Relaxed structures from a DFT study of interstitial H near the interface of amorphous HfO2 on amorphous In3GaZn2O8

They can include metastable forms and reference structures, such as a clean host or a free molecule. Learned potentials proposed many of the starting structures, and made any amorphous part.

A periodic cell (Ga10HHf40In30O160Zn20, net moment 1 μB), relaxed in r2SCAN:
261
Lattice="11 0 0 0 11 0 0 0 26.6804" pbc="T T T"
O 4.368 5.72 0.31
In 1.732 9.243 0.265
O 5.075 10.971 0.495
Ga 0.833 4.057 0.733
O 3.482 8.237 0.721
O 10.513 5.376 0.903
In 9.621 1.813 0.951
Zn 5.032 1.83 1.063
O 0.408 7.763 1.117
Zn 6.907 7.297 1.311
O 7.005 5.256 1.413
O 7.408 9.614 1.498
O 8.851 7.314 1.594
In 9.638 9.365 1.794
O 0.552 2.602 1.907
In 4.865 9.477 1.946
O 0.718 10.178 1.912
In 1.845 0.936 2.038
O 1.958 5.013 1.972
In 3.665 6.479 2.076
Zn 7.229 0.4 2.258
In 8.882 5.249 2.339
O 3.547 2.142 2.4
Zn 5.888 4.056 2.374
Ga 0.759 6.427 2.374
O 9.237 0.375 2.485
O 6.38 2.218 2.522
O 9.1 3.187 2.768
O 5.437 7.57 2.769
O 3.147 10.384 2.946
Zn 2.995 3.767 3.31
O 2.14 7.305 3.28
O 4.589 4.974 3.434
O 5.8 10.671 3.544
H 7.166 8.405 3.633
O 10.574 5.827 3.652
Zn 4.274 0.862 3.795
In 1.585 9.215 3.755
O 10.319 9.056 3.898
Zn 7.711 2.429 3.975
In 10.963 3.394 3.978
O 0.695 1.276 4.229
O 7.936 5.728 4.263
In 9.961 0.106 4.528
In 5.681 6.473 4.635
O 7.376 8.291 4.578
In 9.407 7.311 4.692
O 1.855 3.839 4.851
O 8.025 0.724 4.975
In 6.606 10.06 5.387
O 3.526 1.346 5.453
O 7.042 3.135 5.689
O 9.788 3.705 5.657
O 3.841 6.874 5.724
O 1.861 9.138 5.827
Ga 8.095 4.683 5.859
In 1.553 1.346 6.196
In 2.589 5.228 6.236
O 6.349 5.578 6.351
O 4.745 9.692 6.383
O 10.719 0.097 6.526
O 9.817 8.028 6.569
Ga 3.387 8.415 6.623
Ga 4.236 0.422 6.889
Zn 5.494 3.574 6.877
In 7.65 1.462 6.995
Zn 0.31 9.22 6.985
O 7.498 10.358 7.225
O 5.575 1.552 7.408
O 0.984 5.602 7.446
O 3.831 4.22 7.51
O 8.805 5.368 7.459
In 10.556 4.033 7.693
O 2.698 0.364 7.855
O 0.868 2.35 7.93
Ga 9.119 7.108 7.967
O 9.097 2.354 8.111
Zn 6.418 6.054 8.181
O 2.971 8.087 8.429
In 10.352 0.606 8.576
O 6.355 4.063 8.777
O 7.519 7.601 8.764
O 0.527 9.759 8.881
Zn 1.412 6.723 8.99
In 7.037 9.716 9.13
O 10.395 7.052 9.291
Zn 5.42 1.323 9.431
Zn 2.103 2.048 9.395
In 2.645 9.935 9.481
In 4.341 4.453 9.572
O 4.938 10.401 9.601
O 7.292 1.182 9.705
O 9.081 10.05 9.744
In 8.025 3.371 9.779
O 10.041 4.277 9.818
O 5.322 6.397 9.787
O 3.993 2.45 9.899
O 2.663 5.648 10.196
Ga 10.522 8.81 10.286
O 10.452 1.244 10.527
O 2.296 0.527 10.744
In 3.738 7.356 10.726
Ga 9.789 5.938 10.802
O 1.31 7.937 10.751
In 6.984 7.082 11.064
O 1.652 3.021 11.192
O 7.988 5.281 11.176
O 6.599 9.107 11.165
In 8.561 0.585 11.266
O 9.15 7.686 11.344
In 10.613 3.071 11.638
O 3.491 9.182 11.591
Ga 5.113 10.149 11.589
O 8.494 2.71 11.784
Zn 0.766 0.4 11.875
In 3.557 1.958 11.957
O 4.048 4.099 12.086
In 2.039 4.858 12.093
O 10.822 9.701 12.08
O 5.424 0.913 12.232
O 10.867 5.274 12.188
O 5.238 6.83 12.476
In 1.356 8.351 12.811
Zn 8.085 4.253 12.923
O 8.056 10.695 13.036
In 9.121 8.808 13.124
O 10.794 1.512 13.167
Ga 4.975 5.162 13.228
O 2.283 6.503 13.43
O 2.59 0.999 13.569
O 5.183 9.871 13.666
O 6.403 4.17 13.765
O 1.21 3.911 13.944
O 10.675 7.57 13.935
O 7.665 7.652 13.993
Zn 5.81 8.044 13.957
Hf 6.356 0.429 14.213
O 9.256 4.639 14.406
Hf 0.062 5.652 14.395
Zn 3.369 10.383 14.358
Zn 9.774 0.725 14.704
Hf 1.173 2.048 14.697
O 2.246 8.784 14.714
O 4.325 5.321 14.983
O 5.208 1.956 15.064
O 8.07 0.427 15.399
Hf 3.114 6.971 15.386
O 0.472 10.946 15.384
Zn 8.299 6.727 15.52
O 10.423 2.426 15.688
Hf 5.831 3.919 15.736
O 4.88 7.988 15.667
O 1.514 5.85 15.947
O 2.465 2.414 16.223
O 5.832 10.779 16.166
O 7.499 2.819 16.346
O 10.018 5.99 16.267
O 3.102 10.761 16.305
Hf 9.264 3.902 16.412
O 6.973 5.461 16.361
Hf 1.36 9.749 16.664
Hf 4.341 1.246 16.83
O 7.643 7.962 17.016
Hf 5.806 8.946 17.186
Hf 7.788 0.939 17.318
O 4.692 3.424 17.326
O 2.509 7.842 17.322
O 10.804 8.312 17.382
O 0.112 4.113 17.615
Hf 0.631 6.441 17.702
O 9.481 10.696 17.653
Hf 1.993 3.332 17.913
O 8.615 4.649 18.214
O 5.94 1.289 18.304
O 9.219 2.074 18.277
Hf 7.075 6.03 18.33
Hf 9.032 8.821 18.319
O 5.304 7.393 18.412
O 4.49 9.9 18.529
O 7.222 10.04 18.511
O 1.289 10.674 18.477
O 3.359 1.91 18.669
O 2.182 5.175 18.752
O 0.884 2.133 19.125
Hf 10.476 0.56 19.235
O 5.977 4.835 19.347
Hf 3.585 8.144 19.337
Hf 5.238 3.015 19.424
Hf 10.031 3.671 19.438
O 10.665 5.865 19.523
O 8.343 7.196 19.475
O 1.459 7.705 19.737
O 10.002 9.488 19.994
Hf 5.905 10.703 20.032
Hf 2.502 0.667 20.067
O 6.819 2.442 20.499
O 4.515 1.035 20.716
O 9.82 1.932 20.719
O 8.706 4.503 20.741
Hf 1.517 5.769 20.656
O 3.614 6.599 20.662
O 2.718 9.692 20.718
O 5.103 9.047 20.918
O 0.642 0.176 21.005
O 0.479 3.982 21.047
O 4.278 3.689 21.126
Hf 9.286 6.349 21.136
Hf 0.697 9.07 21.185
O 7.34 10.672 21.384
O 2.301 1.916 21.704
O 0.091 6.97 21.896
Hf 7.484 3.472 21.992
Hf 0.321 2.13 22.077
O 8.02 7.614 22.087
Hf 4.4 5.486 22.194
O 6.412 5.197 22.377
O 2.263 5.627 22.544
Hf 4.147 2.139 22.633
Hf 3.905 9.122 22.567
Hf 8.203 9.527 22.661
O 1.957 8.553 22.813
O 10.217 9.395 22.793
O 4.186 0.019 23.104
O 8.856 5.365 23.096
O 6.189 2.346 23.255
O 8.898 2.597 23.272
O 4.795 7.355 23.275
O 4.041 4.045 23.61
O 0.611 0.651 23.729
O 0.445 3.229 23.812
Hf 7.264 6.582 23.798
Hf 1.346 6.86 23.822
O 7.273 8.645 24.266
O 8.618 10.91 24.258
Hf 9.738 4.174 24.528
O 3.223 1.832 24.551
Hf 7.525 1.686 24.673
Hf 10.509 10.231 24.691
O 3.737 9.182 24.85
O 6.134 0.171 24.912
O 10.924 5.892 24.896
O 5.762 5.774 24.982
O 2.795 6.284 25.06
Hf 4.123 0.102 25.243
O 0.581 8.483 25.239
Hf 1.182 1.865 25.276
O 8.058 3.485 25.492
O 8.385 6.276 25.512
Hf 3.86 4.289 25.579
Hf 4.482 7.361 25.558
Hf 7.278 9.878 26.083
O 10.842 0.542 26.207
O 10.602 3.099 26.188
O 9.284 9.133 26.225
O 2.17 3.494 26.272
Zn 6.764 4.659 26.275
Hf 10.034 7.095 26.343
O 5.294 3.13 26.362
O 2.389 0.298 26.497
O 6.033 8.271 26.547
O 7.92 0.938 26.65

A periodic cell (Ga10HHf40In30O160Zn20, net moment 1 μB), relaxed in r2SCAN:
261
Lattice="11 0 0 0 11 0 0 0 26.6804" pbc="T T T"
O 4.369 5.731 0.308
In 1.731 9.245 0.257
O 5.079 10.981 0.485
Ga 0.831 4.066 0.729
O 3.483 8.245 0.712
In 9.618 1.823 0.95
O 10.507 5.382 0.897
Zn 5.037 1.836 1.068
O 0.405 7.77 1.112
Zn 6.902 7.298 1.303
O 7.011 5.262 1.404
O 7.4 9.63 1.493
O 8.845 7.322 1.581
In 9.624 9.373 1.785
O 0.554 2.608 1.902
In 4.867 9.487 1.937
O 0.703 10.194 1.89
In 1.848 0.946 2.011
O 1.958 5.03 1.954
In 3.663 6.493 2.076
Zn 7.223 0.412 2.267
In 8.882 5.255 2.341
O 3.55 2.146 2.401
Zn 5.887 4.068 2.364
Ga 0.754 6.433 2.371
O 9.229 0.384 2.477
O 6.394 2.235 2.512
O 9.105 3.194 2.767
O 5.438 7.58 2.759
O 3.138 10.393 2.917
Zn 2.999 3.779 3.292
O 2.131 7.322 3.269
O 4.593 4.985 3.422
O 5.783 10.686 3.537
O 10.564 5.845 3.646
H 7.161 8.415 3.62
In 1.557 9.234 3.712
Zn 4.242 0.855 3.808
O 10.296 9.065 3.883
Zn 7.706 2.458 3.981
In 10.969 3.387 3.985
O 0.685 1.272 4.234
O 7.927 5.731 4.266
In 9.94 0.114 4.518
In 5.68 6.481 4.631
O 7.371 8.304 4.566
In 9.396 7.32 4.687
O 1.854 3.89 4.813
O 8.006 0.74 4.967
In 6.594 10.07 5.375
O 3.5 1.329 5.471
O 7.03 3.156 5.699
O 9.78 3.706 5.65
O 3.818 6.896 5.666
O 1.838 9.232 5.773
Ga 8.091 4.697 5.874
In 1.532 1.241 6.209
In 2.58 5.25 6.219
O 6.355 5.625 6.366
O 4.738 9.698 6.364
O 10.674 0.071 6.518
Ga 3.349 8.444 6.55
O 9.818 8.001 6.575
Ga 4.229 0.415 6.909
Zn 5.49 3.59 6.891
In 7.638 1.466 6.992
Zn 0.308 9.199 6.981
O 7.485 10.36 7.216
O 5.562 1.562 7.404
O 3.834 4.267 7.504
O 8.814 5.338 7.48
O 0.988 5.581 7.456
In 10.573 4.01 7.683
O 2.702 0.323 7.893
O 0.861 2.304 7.923
Ga 9.125 7.075 7.976
O 9.091 2.356 8.103
Zn 6.332 6.091 8.199
O 2.872 8.09 8.301
In 10.328 0.596 8.567
O 6.328 4.1 8.79
O 7.516 7.582 8.771
O 0.497 9.766 8.866
Zn 1.465 6.742 8.976
In 7.023 9.697 9.115
O 10.413 7.044 9.297
Zn 5.411 1.32 9.425
Zn 2.128 1.957 9.36
In 2.636 9.818 9.519
In 4.303 4.474 9.572
O 4.963 10.391 9.601
O 7.284 1.213 9.689
O 9.055 10.044 9.74
In 8.014 3.388 9.759
O 10.05 4.266 9.815
O 5.264 6.437 9.844
O 3.985 2.454 9.886
O 2.634 5.656 10.238
Ga 10.512 8.814 10.268
O 10.438 1.217 10.522
O 2.312 0.472 10.74
O 1.341 8.027 10.721
Ga 9.802 5.926 10.796
In 7.002 7.081 11.025
In 3.737 7.223 11.091
In 8.53 0.581 11.249
O 1.654 2.976 11.2
O 8 5.274 11.173
O 6.642 9.112 11.188
O 9.163 7.676 11.345
In 10.604 3.048 11.595
O 3.536 9.177 11.62
Ga 5.143 10.144 11.577
O 8.489 2.705 11.767
Zn 0.768 0.399 11.855
In 3.559 1.934 11.936
O 4.056 4.09 12.089
In 2.028 4.806 12.119
O 10.808 9.707 12.086
O 5.435 0.908 12.234
O 10.868 5.258 12.195
O 5.374 6.786 12.545
In 1.346 8.364 12.801
Zn 8.055 4.226 12.907
O 8.077 10.721 13.049
In 9.13 8.815 13.113
O 10.814 1.523 13.157
O 2.571 6.601 13.214
Ga 4.983 5.12 13.26
O 2.603 1.003 13.571
O 5.21 9.871 13.686
O 6.398 4.113 13.795
O 10.709 7.526 13.894
O 1.228 3.942 13.97
Zn 5.866 8.061 13.988
O 7.718 7.703 14.064
Hf 6.364 0.437 14.22
Zn 3.38 10.38 14.338
O 9.2 4.612 14.418
Hf 10.979 5.609 14.39
Zn 9.774 0.728 14.673
Hf 1.179 2.045 14.693
O 2.24 8.783 14.695
O 4.315 5.304 15.002
O 5.198 1.943 15.09
O 8.079 0.444 15.405
Hf 3.141 6.994 15.352
O 0.477 10.952 15.38
Zn 8.288 6.719 15.562
O 10.426 2.433 15.668
O 4.897 7.987 15.677
Hf 5.817 3.907 15.767
O 1.491 5.925 15.851
O 2.462 2.389 16.229
O 5.856 10.777 16.184
O 10 5.967 16.269
O 3.115 10.734 16.292
O 7.481 2.814 16.377
Hf 9.253 3.875 16.431
O 6.949 5.461 16.381
Hf 1.363 9.747 16.66
Hf 4.342 1.217 16.846
O 7.644 7.955 17.043
Hf 5.817 8.948 17.202
Hf 7.791 0.928 17.325
O 4.658 3.42 17.346
O 2.52 7.837 17.304
O 10.809 8.302 17.373
O 0.141 4.119 17.595
Hf 0.65 6.431 17.67
O 9.485 10.692 17.658
Hf 2.023 3.325 17.914
O 9.243 2.086 18.249
O 8.623 4.653 18.22
O 5.944 1.284 18.316
Hf 7.075 6.03 18.347
Hf 9.046 8.816 18.328
O 5.31 7.396 18.425
O 4.493 9.909 18.529
O 7.231 10.036 18.525
O 1.296 10.674 18.471
O 3.364 1.888 18.675
O 2.192 5.19 18.723
O 0.896 2.138 19.121
Hf 10.489 0.566 19.226
Hf 3.589 8.149 19.339
Hf 5.24 3.007 19.435
Hf 10.053 3.679 19.431
O 5.979 4.828 19.352
O 10.679 5.871 19.507
O 8.35 7.195 19.486
O 1.472 7.716 19.733
O 10.011 9.488 19.996
Hf 5.913 10.709 20.041
Hf 2.508 0.667 20.079
O 6.829 2.443 20.499
Hf 1.527 5.778 20.642
O 4.523 1.043 20.724
O 9.829 1.939 20.703
O 8.724 4.501 20.737
O 3.62 6.597 20.654
O 2.725 9.697 20.722
O 5.107 9.052 20.919
O 0.644 0.179 21.002
O 0.494 3.989 21.036
O 4.275 3.692 21.126
Hf 9.297 6.349 21.135
Hf 0.703 9.072 21.186
O 7.348 10.68 21.389
O 2.303 1.919 21.708
O 0.102 6.974 21.886
Hf 7.493 3.48 21.989
Hf 0.321 2.136 22.075
O 8.031 7.614 22.086
Hf 4.402 5.491 22.195
O 6.415 5.202 22.37
O 2.266 5.633 22.535
Hf 4.151 2.147 22.638
Hf 3.909 9.127 22.571
Hf 8.21 9.527 22.659
O 1.963 8.557 22.814
O 10.225 9.395 22.791
O 4.187 0.027 23.102
O 8.859 5.366 23.088
O 6.194 2.355 23.249
O 8.909 2.6 23.261
O 4.798 7.359 23.271
O 4.044 4.052 23.612
O 0.611 0.66 23.722
O 0.449 3.239 23.806
Hf 7.266 6.586 23.794
Hf 1.349 6.862 23.818
O 8.624 10.913 24.249
O 7.274 8.649 24.261
Hf 9.741 4.182 24.525
O 3.225 1.839 24.55
Hf 7.533 1.688 24.662
Hf 10.512 10.237 24.688
O 3.743 9.188 24.845
O 6.137 0.177 24.901
O 10.926 5.898 24.892
O 5.763 5.779 24.98
O 2.798 6.288 25.054
Hf 4.126 0.109 25.24
O 0.582 8.489 25.234
Hf 1.182 1.874 25.27
O 8.056 3.49 25.476
O 8.389 6.277 25.502
Hf 3.86 4.297 25.581
Hf 4.484 7.367 25.557
Hf 7.277 9.888 26.078
O 10.843 0.553 26.199
O 10.601 3.106 26.183
O 9.283 9.14 26.219
O 2.169 3.499 26.269
Zn 6.766 4.66 26.269
Hf 10.033 7.101 26.341
O 5.291 3.14 26.366
O 2.389 0.303 26.489
O 6.035 8.278 26.54
O 7.925 0.946 26.636

A periodic cell (Ga10HHf40In30O160Zn20, charge -1), relaxed in r2SCAN:
261
Lattice="11 0 0 0 11 0 0 0 26.6804" pbc="T T T"
O 4.354 5.702 0.296
In 1.729 9.242 0.27
O 5.063 10.957 0.479
Ga 0.823 4.05 0.728
O 3.482 8.225 0.704
In 9.606 1.807 0.947
O 10.498 5.362 0.883
Zn 5.017 1.819 1.059
O 0.414 7.742 1.102
Zn 6.899 7.295 1.309
O 6.99 5.246 1.405
O 7.402 9.608 1.482
O 8.847 7.305 1.563
In 9.634 9.353 1.794
O 0.528 2.598 1.892
In 4.849 9.474 1.946
O 0.712 10.163 1.905
O 1.95 5 1.971
In 1.806 0.934 2.111
In 3.665 6.464 2.07
Zn 7.229 0.378 2.285
In 8.872 5.245 2.329
O 3.529 2.136 2.391
Zn 5.892 4.045 2.396
Ga 0.759 6.421 2.374
O 9.233 0.364 2.477
O 6.359 2.196 2.521
O 9.079 3.181 2.753
O 5.432 7.562 2.751
O 3.14 10.376 2.954
Zn 2.988 3.757 3.325
O 2.143 7.295 3.276
O 4.578 4.966 3.435
O 5.797 10.649 3.545
O 10.572 5.803 3.643
H 7.163 8.393 3.639
Zn 4.292 0.866 3.781
In 1.585 9.2 3.779
O 10.318 9.037 3.892
Zn 7.704 2.421 3.97
In 10.943 3.403 3.973
O 0.698 1.271 4.205
O 7.926 5.719 4.254
In 9.965 0.091 4.53
In 5.677 6.471 4.635
O 7.366 8.273 4.585
In 9.412 7.297 4.706
O 1.845 3.8 4.877
O 8.024 0.714 4.968
O 3.536 1.356 5.435
In 6.608 10.045 5.398
O 7.032 3.129 5.681
O 9.776 3.708 5.663
O 3.846 6.867 5.74
Ga 8.084 4.681 5.855
O 1.868 9.109 5.852
In 1.559 1.413 6.178
In 2.582 5.224 6.237
O 6.34 5.563 6.353
O 4.746 9.693 6.406
O 10.741 0.12 6.525
O 9.81 8.05 6.578
Ga 3.399 8.404 6.644
Ga 4.234 0.432 6.873
Zn 5.485 3.574 6.87
In 7.651 1.464 6.981
Zn 0.311 9.236 6.987
O 7.506 10.362 7.235
O 5.574 1.553 7.415
O 0.973 5.613 7.443
O 3.816 4.202 7.515
O 8.793 5.38 7.459
In 10.542 4.044 7.695
O 2.699 0.405 7.849
O 0.861 2.371 7.94
Ga 9.108 7.122 7.967
O 9.084 2.358 8.12
Zn 6.428 6.051 8.178
O 2.989 8.092 8.466
In 10.357 0.618 8.571
O 6.352 4.062 8.781
O 7.51 7.61 8.776
O 0.537 9.766 8.892
Zn 1.389 6.715 8.994
In 7.039 9.731 9.14
O 10.379 7.055 9.295
Zn 5.414 1.323 9.424
Zn 2.107 2.071 9.393
In 2.65 9.977 9.458
In 4.342 4.455 9.567
O 4.917 10.403 9.62
O 7.281 1.166 9.724
In 8.018 3.366 9.784
O 10.034 4.284 9.826
O 5.322 6.396 9.783
O 9.088 10.05 9.755
O 3.996 2.455 9.914
O 2.662 5.646 10.189
Ga 10.525 8.81 10.29
O 10.451 1.25 10.527
In 3.722 7.389 10.649
O 2.297 0.541 10.751
Ga 9.781 5.943 10.809
O 1.288 7.905 10.761
In 6.976 7.09 11.06
O 1.65 3.03 11.199
O 7.981 5.285 11.185
O 6.59 9.116 11.174
In 8.566 0.583 11.27
O 9.144 7.69 11.355
In 10.611 3.077 11.635
O 3.47 9.174 11.612
Ga 5.095 10.147 11.597
O 8.493 2.71 11.791
Zn 0.763 0.402 11.868
In 3.555 1.964 11.964
O 4.04 4.101 12.102
In 2.04 4.873 12.087
O 10.831 9.702 12.087
O 5.417 0.911 12.25
O 10.864 5.278 12.195
O 5.243 6.834 12.478
In 1.374 8.355 12.807
Zn 8.086 4.258 12.924
O 8.064 10.7 13.047
In 9.13 8.809 13.13
O 10.794 1.514 13.166
Ga 4.98 5.169 13.226
O 2.258 6.494 13.455
O 2.59 1.001 13.578
O 5.18 9.868 13.674
O 6.403 4.169 13.768
O 1.21 3.912 13.949
O 10.685 7.579 13.945
O 7.67 7.672 14.014
Zn 5.809 8.04 13.954
Hf 6.354 0.426 14.21
O 9.255 4.65 14.409
Hf 0.072 5.66 14.395
Zn 3.368 10.383 14.359
Zn 9.769 0.721 14.694
Hf 1.168 2.053 14.692
O 2.249 8.783 14.723
O 4.328 5.322 14.985
O 5.211 1.956 15.068
O 8.067 0.433 15.404
Hf 3.114 6.966 15.39
O 0.465 10.941 15.384
Zn 8.307 6.723 15.52
O 10.416 2.422 15.686
Hf 5.83 3.92 15.735
O 4.881 7.984 15.669
O 1.521 5.842 15.96
O 2.462 2.411 16.22
O 5.829 10.776 16.165
O 10.025 5.992 16.27
O 3.099 10.761 16.307
O 7.499 2.824 16.35
Hf 9.267 3.904 16.406
O 6.971 5.464 16.359
Hf 1.357 9.747 16.657
Hf 4.34 1.245 16.828
O 7.643 7.959 17.019
Hf 5.807 8.944 17.183
Hf 7.788 0.941 17.319
O 4.684 3.425 17.323
O 2.512 7.839 17.327
O 10.806 8.312 17.381
O 0.114 4.107 17.611
Hf 0.632 6.441 17.706
O 9.481 10.694 17.651
Hf 1.995 3.33 17.909
O 8.618 4.649 18.207
O 5.938 1.288 18.3
O 9.219 2.071 18.278
Hf 7.079 6.029 18.327
Hf 9.032 8.82 18.317
O 5.306 7.392 18.412
O 4.491 9.897 18.525
O 7.223 10.039 18.509
O 1.288 10.671 18.474
O 3.358 1.906 18.666
O 2.183 5.171 18.751
O 0.885 2.129 19.119
Hf 10.477 0.557 19.233
O 5.976 4.835 19.337
Hf 3.583 8.142 19.331
Hf 5.237 3.014 19.421
Hf 10.033 3.666 19.434
O 10.665 5.858 19.518
O 8.348 7.193 19.472
O 1.455 7.7 19.732
O 9.999 9.487 19.992
Hf 5.904 10.701 20.029
Hf 2.501 0.664 20.064
O 6.819 2.443 20.492
O 4.515 1.033 20.709
O 9.822 1.927 20.716
O 8.701 4.496 20.726
Hf 1.516 5.763 20.654
O 3.613 6.598 20.656
O 2.719 9.687 20.709
O 5.106 9.046 20.914
O 0.643 0.169 21.001
O 0.477 3.979 21.042
O 4.272 3.687 21.115
Hf 9.286 6.339 21.136
Hf 0.697 9.066 21.182
O 7.343 10.67 21.376
O 2.298 1.913 21.697
O 0.091 6.964 21.89
Hf 7.487 3.469 21.991
Hf 0.319 2.124 22.081
O 8.021 7.605 22.077
Hf 4.399 5.485 22.19
O 6.41 5.189 22.366
O 2.262 5.624 22.536
Hf 4.146 2.137 22.629
Hf 3.906 9.114 22.565
Hf 8.207 9.52 22.65
O 1.959 8.547 22.803
O 10.221 9.386 22.783
O 4.174 0.017 23.09
O 8.852 5.351 23.08
O 6.186 2.34 23.239
O 8.901 2.588 23.262
O 4.802 7.344 23.261
O 4.039 4.042 23.598
O 0.606 0.648 23.722
O 0.446 3.225 23.805
Hf 7.26 6.576 23.794
Hf 1.343 6.856 23.821
O 7.275 8.639 24.249
O 8.62 10.904 24.239
O 3.225 1.835 24.542
Hf 9.737 4.167 24.525
Hf 7.522 1.674 24.663
Hf 10.507 10.221 24.689
O 3.753 9.169 24.827
O 6.132 0.16 24.894
O 10.922 5.883 24.883
O 5.759 5.761 24.974
O 2.794 6.276 25.044
Hf 4.116 0.094 25.233
O 0.581 8.475 25.229
Hf 1.179 1.848 25.281
O 8.045 3.482 25.471
O 8.388 6.264 25.49
Hf 3.853 4.271 25.569
Hf 4.48 7.349 25.556
Hf 7.273 9.872 26.075
O 10.83 0.53 26.198
O 10.592 3.083 26.172
O 9.279 9.123 26.207
O 5.285 3.106 26.339
O 2.157 3.491 26.26
Zn 6.749 4.64 26.275
Hf 10.03 7.088 26.336
O 2.377 0.28 26.454
O 6.041 8.252 26.52
O 7.916 0.93 26.625
